Relaxed structures: R-3m Sb2Te3(0001) on R-3 NaBiO3(0001)

7 cells of Sb2Te3(0001) on 4 of NaBiO3(0001), with [1-540] along [1-210]; the film is strained by −1.5% and −1.5% in the plane and +1.6% along its normal. The learned potential PET-MAD placed the film on the substrate, for up to three pairs of terminations. DFT then relaxed up to 6 Å on each side of the interface, with the rest of the substrate held and the rest of the film rigid, and the same atoms of each slab alone.

The interface (32 Bi, 32 Na, 96 O, 42 Sb and 63 Te atoms), relaxed in r2SCAN+rVV10:
265
Lattice="11.158 0 0 -5.579 9.6631 0 0 0 64" pbc="T T F"
Na 2.788 4.829 6.742
Na 8.367 4.829 6.742
Na -0.001 9.661 6.742
Na 5.578 9.661 6.742
O 3.466 0.036 7.469
O 9.045 0.036 7.469
O 1.089 1.809 7.47
O 6.668 1.809 7.47
O 3.814 2.981 7.47
O 9.393 2.981 7.47
O 0.677 4.868 7.469
O 6.256 4.868 7.469
O -1.7 6.64 7.47
O 3.879 6.64 7.47
O 1.025 7.812 7.47
O 6.604 7.812 7.47
Bi 0.001 3.22 8.565
Bi 5.58 3.22 8.565
Bi -2.789 8.052 8.565
Bi 2.79 8.052 8.565
Bi 2.791 1.61 8.735
Bi 8.37 1.61 8.735
Bi 0.001 6.442 8.735
Bi 5.58 6.442 8.735
O -1.004 1.847 9.84
O 4.574 1.847 9.84
O 1.691 3.036 9.84
O 7.27 3.036 9.84
O -0.684 4.776 9.841
O 4.895 4.776 9.841
O -3.794 6.679 9.84
O 1.785 6.679 9.84
O -1.099 7.868 9.84
O 4.48 7.868 9.84
O -3.473 9.608 9.841
O 2.106 9.608 9.841
Na 2.788 4.83 10.858
Na 8.367 4.83 10.858
Na -0.001 9.662 10.858
Na 5.578 9.662 10.858
Na 0 3.221 11.73
Na 5.579 3.221 11.73
Na -2.79 8.053 11.73
Na 2.789 8.053 11.73
O 3.917 0.163 12.722
O 9.496 0.163 12.722
O 0.973 1.358 12.722
O 6.552 1.358 12.722
O 3.479 3.311 12.722
O 9.058 3.311 12.722
O 1.127 4.995 12.722
O 6.707 4.995 12.722
O -1.817 6.189 12.722
O 3.762 6.189 12.722
O 0.69 8.142 12.722
O 6.268 8.142 12.722
Bi 2.789 1.611 13.733
Bi 8.369 1.611 13.733
Bi 0 6.442 13.733
Bi 5.579 6.442 13.733
Bi 0 0 14.084
Bi 5.579 0 14.084
Bi -2.79 4.832 14.084
Bi 2.79 4.832 14.084
O 1.817 0.253 15.094
O 7.396 0.253 15.094
O 4.451 1.447 15.094
O 10.031 1.447 15.094
O 2.1 3.132 15.094
O 7.679 3.132 15.094
O -0.973 5.084 15.094
O 4.607 5.084 15.094
O 1.662 6.279 15.094
O 7.241 6.279 15.094
O -0.69 7.963 15.094
O 4.889 7.963 15.094
Na 0 3.221 16.087
Na 5.579 3.221 16.087
Na -2.79 8.053 16.087
Na 2.789 8.053 16.087
Na 2.789 1.611 16.94
Na 8.369 1.611 16.94
Na 0 6.442 16.94
Na 5.579 6.442 16.94
O 0.69 1.7 17.933
O 6.268 1.7 17.933
O -1.662 3.385 17.933
O 3.917 3.385 17.933
O 0.973 4.579 17.933
O 6.552 4.579 17.933
O -2.1 6.531 17.933
O 3.479 6.531 17.933
O -4.451 8.216 17.933
O 1.127 8.216 17.933
O -1.817 9.41 17.933
O 3.762 9.41 17.933
Bi 0 0 18.943
Bi 5.579 0 18.943
Bi -2.79 4.832 18.943
Bi 2.79 4.832 18.943
Bi 0 3.221 19.294
Bi 5.579 3.221 19.294
Bi -2.79 8.053 19.294
Bi 2.789 8.053 19.294
O -0.689 1.521 20.304
O 4.889 1.521 20.304
O 1.817 3.474 20.304
O 7.396 3.474 20.304
O -1.127 4.668 20.304
O 4.451 4.668 20.304
O -3.479 6.353 20.304
O 2.1 6.353 20.304
O -0.973 8.306 20.304
O 4.606 8.306 20.304
O -3.917 9.5 20.304
O 1.662 9.5 20.304
Na 2.787 1.611 21.28
Na 8.369 1.611 21.286
Na 0.002 6.445 21.28
Na 5.581 6.44 21.28
Na 2.792 4.836 22.135
Na 0 0.014 22.16
Na 5.594 0 22.16
Na 8.366 4.827 22.16
O 3.481 0.077 23.142
O -1.672 6.622 23.142
O 6.575 7.812 23.142
O 9.065 0.055 23.19
O 1.095 1.805 23.177
O 6.676 1.794 23.19
O 3.776 3.039 23.227
O 9.377 2.993 23.19
O 0.744 4.884 23.227
O 6.269 4.881 23.175
O 3.862 6.585 23.227
O 1.02 7.821 23.176
Bi -2.783 8.058 24.217
Bi -0.001 3.221 24.294
Bi 5.59 3.225 24.292
Bi 2.793 8.062 24.294
Bi 2.787 1.607 24.455
Bi 8.373 1.614 24.469
Bi 5.597 6.447 24.455
Bi 0 6.457 24.455
O 4.549 1.855 25.549
O -0.673 4.808 25.547
O -3.781 6.696 25.503
O -1.103 7.878 25.502
O 4.503 7.851 25.548
O -3.464 9.603 25.504
O -1.03 1.863 25.564
O 1.667 2.962 25.584
O 7.28 3.01 25.563
O 4.985 4.799 25.584
O 1.736 6.745 25.582
O 2.131 9.633 25.564
Na 2.798 4.833 25.851
Na 0.014 0.01 26.242
Na 5.585 0.004 26.241
Na 8.361 4.84 26.242
Te 2.03 0.778 28.786
Te 5.985 2.175 28.787
Te -1.153 3.508 28.796
Te 6.758 6.305 28.786
Te -0.39 7.632 28.798
Te 3.569 9.031 28.793
Te 2.799 4.91 28.904
Sb -0.401 1.187 30.511
Sb 3.617 2.597 30.548
Sb 7.607 3.996 30.51
Sb -2.788 8.128 30.461
Sb 1.168 9.529 30.515
Sb 0.384 5.344 30.562
Sb 4.386 6.773 30.553
Te 4.394 0.293 32.533
Te 8.377 1.686 32.517
Te 1.203 3.058 32.533
Te 5.196 4.445 32.532
Te -1.997 5.829 32.534
Te 1.997 7.212 32.533
Te 5.995 8.595 32.535
Sb 2.001 0.762 34.535
Sb 5.986 2.143 34.535
Sb -1.187 3.523 34.535
Sb 2.798 4.903 34.535
Sb 6.783 6.284 34.535
Sb -0.39 7.664 34.535
Sb 3.595 9.045 34.535
Te -0.39 1.222 36.264
Te 3.595 2.603 36.264
Te 7.58 3.983 36.264
Te 0.407 5.363 36.264
Te 4.392 6.744 36.264
Te -2.781 8.124 36.264
Te 1.204 9.505 36.264
Te 4.392 0.302 39.342
Te 8.377 1.682 39.342
Te 1.204 3.063 39.342
Te 5.189 4.443 39.342
Te -1.984 5.824 39.342
Te 2.001 7.204 39.342
Te 5.986 8.585 39.342
Sb 2.001 0.762 41.072
Sb 5.986 2.143 41.072
Sb -1.187 3.523 41.072
Sb 2.798 4.903 41.072
Sb 6.783 6.284 41.072
Sb -0.39 7.664 41.072
Sb 3.595 9.045 41.072
Te -0.39 1.222 43.078
Te 3.595 2.603 43.078
Te 7.58 3.983 43.078
Te 0.407 5.363 43.078
Te 4.392 6.744 43.078
Te -2.781 8.124 43.078
Te 1.204 9.505 43.078
Sb 4.392 0.302 45.084
Sb 8.377 1.682 45.084
Sb 1.204 3.063 45.084
Sb 5.189 4.443 45.084
Sb -1.984 5.824 45.084
Sb 2.001 7.204 45.084
Sb 5.986 8.585 45.084
Te 2.001 0.762 46.813
Te 5.986 2.143 46.813
Te -1.187 3.523 46.813
Te 2.798 4.903 46.813
Te 6.783 6.284 46.813
Te -0.39 7.664 46.813
Te 3.595 9.045 46.813
Te -0.39 1.222 49.892
Te 3.595 2.603 49.892
Te 7.58 3.983 49.892
Te 0.407 5.363 49.892
Te 4.392 6.744 49.892
Te -2.781 8.124 49.892
Te 1.204 9.505 49.892
Sb 4.392 0.302 51.621
Sb 8.377 1.682 51.621
Sb 1.204 3.063 51.621
Sb 5.189 4.443 51.621
Sb -1.984 5.824 51.621
Sb 2.001 7.204 51.621
Sb 5.986 8.585 51.621
Te 2 0.764 53.621
Te 5.985 2.144 53.621
Te -1.188 3.525 53.621
Te 2.797 4.905 53.621
Te 6.782 6.286 53.621
Te -0.391 7.666 53.621
Te 3.594 9.047 53.621
Sb -0.389 1.228 55.624
Sb 3.596 2.608 55.624
Sb 7.581 3.989 55.624
Sb 0.408 5.369 55.624
Sb 4.393 6.75 55.624
Sb -2.78 8.13 55.624
Sb 1.205 9.511 55.624
Te 4.393 0.307 57.344
Te 8.378 1.687 57.344
Te 1.205 3.068 57.344
Te 5.19 4.448 57.344
Te -1.983 5.829 57.344
Te 2.002 7.209 57.344
Te 5.987 8.589 57.344

The strained slab of R-3m Sb2Te3(0001) alone (42 Sb and 63 Te atoms), relaxed in r2SCAN+rVV10:
105
Lattice="11.158 0 0 -5.579 9.6631 0 0 0 43.2" pbc="T T F"
Te 2 0.765 7.336
Te 5.987 2.144 7.333
Te -1.185 3.527 7.337
Te 2.8 4.903 7.332
Te 6.785 6.286 7.339
Te -0.388 7.668 7.337
Te 3.595 9.046 7.335
Sb -0.39 1.225 9.056
Sb 3.598 2.606 9.055
Sb 7.582 3.986 9.056
Sb 0.411 5.367 9.057
Sb 4.393 6.745 9.054
Sb -2.78 8.131 9.056
Sb 1.206 9.511 9.057
Te 4.389 0.308 11.06
Te 8.376 1.686 11.059
Te 1.203 3.065 11.059
Te 5.187 4.447 11.059
Te -1.984 5.831 11.059
Te 1.999 7.211 11.059
Te 5.985 8.589 11.059
Sb 1.999 0.765 13.059
Sb 5.984 2.146 13.059
Sb -1.189 3.526 13.059
Sb 2.796 4.906 13.059
Sb 6.781 6.287 13.059
Sb -0.392 7.667 13.059
Sb 3.593 9.048 13.059
Te -0.392 1.225 14.788
Te 3.593 2.606 14.788
Te 7.578 3.986 14.788
Te 0.405 5.367 14.788
Te 4.39 6.747 14.788
Te -2.783 8.128 14.788
Te 1.202 9.508 14.788
Te 4.39 0.305 17.866
Te 8.375 1.685 17.866
Te 1.202 3.066 17.866
Te 5.187 4.446 17.866
Te -1.986 5.827 17.866
Te 1.999 7.207 17.866
Te 5.984 8.588 17.866
Sb 1.999 0.765 19.595
Sb 5.984 2.146 19.595
Sb -1.189 3.526 19.595
Sb 2.796 4.907 19.595
Sb 6.781 6.287 19.595
Sb -0.392 7.667 19.595
Sb 3.593 9.048 19.595
Te -0.392 1.225 21.602
Te 3.593 2.606 21.602
Te 7.578 3.986 21.602
Te 0.405 5.367 21.602
Te 4.39 6.747 21.602
Te -2.783 8.128 21.602
Te 1.202 9.508 21.602
Sb 4.39 0.305 23.608
Sb 8.375 1.685 23.608
Sb 1.202 3.066 23.608
Sb 5.187 4.446 23.608
Sb -1.986 5.827 23.608
Sb 1.999 7.207 23.608
Sb 5.984 8.588 23.608
Te 1.999 0.765 25.337
Te 5.984 2.146 25.337
Te -1.189 3.526 25.337
Te 2.796 4.907 25.337
Te 6.781 6.287 25.337
Te -0.392 7.667 25.337
Te 3.593 9.048 25.337
Te -0.392 1.225 28.416
Te 3.593 2.606 28.416
Te 7.578 3.986 28.416
Te 0.405 5.367 28.416
Te 4.39 6.747 28.416
Te -2.783 8.128 28.416
Te 1.202 9.508 28.416
Sb 4.39 0.305 30.145
Sb 8.375 1.685 30.145
Sb 1.202 3.066 30.145
Sb 5.187 4.446 30.145
Sb -1.986 5.827 30.145
Sb 1.999 7.207 30.145
Sb 5.984 8.588 30.145
Te 1.998 0.767 32.145
Te 5.983 2.148 32.145
Te -1.19 3.528 32.145
Te 2.795 4.908 32.145
Te 6.78 6.289 32.145
Te -0.393 7.669 32.145
Te 3.592 9.05 32.145
Sb -0.39 1.231 34.148
Sb 3.595 2.612 34.148
Sb 7.579 3.992 34.148
Sb 0.406 5.373 34.148
Sb 4.391 6.753 34.148
Sb -2.782 8.133 34.148
Sb 1.203 9.514 34.148
Te 4.391 0.31 35.868
Te 8.377 1.69 35.868
Te 1.204 3.071 35.868
Te 5.188 4.451 35.868
Te -1.984 5.832 35.868
Te 2.001 7.212 35.868
Te 5.985 8.593 35.868
